Relaxed point defects in Ca3Al2Ge3O12 (Ia-3d)

Each is one defect in a periodic cell, named by the atoms that it adds and removes. Nearby atoms may have rearranged, and its site needn't be the most stable one. Unless it was free, the lattice is the bulk crystal's, which may come from another functional.

One O vacancy (Al8Ca12Ge12O47), relaxed in r2SCAN:
79
Lattice="6.0583 6.0583 -6.0583 6.0583 6.0583 6.0583 6.0583 -6.0583 6.0583" pbc="T T T"
O 7.305 3.598 -3.441
Ca 7.581 6.041 -3.093
Al 9.084 9.08 -3.03
O 9.495 4.819 -2.455
O 5.645 5.463 -1.878
Ca 6.061 2.999 -1.536
O 8.514 2.64 -1.243
O 3.627 3.466 -1.239
O 9.647 8.681 -1.24
O 7.809 6.446 -0.548
O 11.534 4.274 -0.41
Al 6.011 6.005 -0.186
Ca 3.009 1.518 -0.051
Al 6.056 0.017 -0.008
Ge 9.085 1.518 -0.006
Ca 9.08 4.547 0.041
Al 12.109 6.066 0
Ge 9.065 7.572 0.002
O 5.481 1.805 0.393
O 6.605 4.302 0.388
O 11.527 10.33 0.405
O 1.791 -0.4 0.583
O 7.842 0.406 0.571
O 10.314 6.467 0.563
O 9.669 2.62 1.239
Ge 6.048 3.045 1.51
Ca 12.106 3.035 1.515
Ge 12.112 9.088 1.506
O 11.712 0.587 1.749
O 5.662 -0.56 1.788
O 12.499 5.483 1.788
O 9.464 -1.244 2.421
O 3.433 1.243 2.446
O 8.696 4.824 2.468
O 7.293 2.46 2.61
O 4.809 3.616 2.626
O 10.872 8.517 2.617
Ge 7.467 6.165 2.854
Ge 4.545 0.011 3.035
Ca 7.574 0.019 3.037
Ge 10.576 0.008 2.956
Al 9.075 3.069 3.025
Ca 10.549 6.056 3.044
Ge 13.619 6.057 3.022
Al 9.077 9.065 3.038
O 7.296 -2.426 3.435
O 13.354 2.428 3.433
O 10.883 3.586 3.456
O 9.497 1.243 3.602
O 14.733 4.814 3.604
O 8.703 7.316 3.627
O 5.664 0.586 4.269
O 6.469 5.475 4.279
O 12.515 6.644 4.266
Ge 6.061 -3.03 4.541
Ca 6.082 3.073 4.538
Ge 12.127 3.013 4.556
O 8.513 3.412 4.828
O 7.863 -0.388 5.501
O 10.333 5.661 5.487
O 16.374 6.461 5.463
O 6.633 -4.256 5.662
O 11.587 1.764 5.718
O 12.694 4.273 5.651
Ge 9.083 4.551 6.044
Al 6.07 6.054 6.011
Ge 9.103 -1.502 6.07
Ca 9.081 1.526 6.072
Ca 15.143 4.542 6.059
O 6.637 1.791 6.454
O 10.374 -0.378 6.638
O 8.516 -2.62 7.299
O 14.525 2.621 7.296
O 9.674 3.442 7.293
Ca 12.103 3.139 7.581
O 8.695 1.23 8.51
Ca 10.608 -0.025 9.138
Al 9.091 3.027 9.082
O 10.896 2.432 9.461
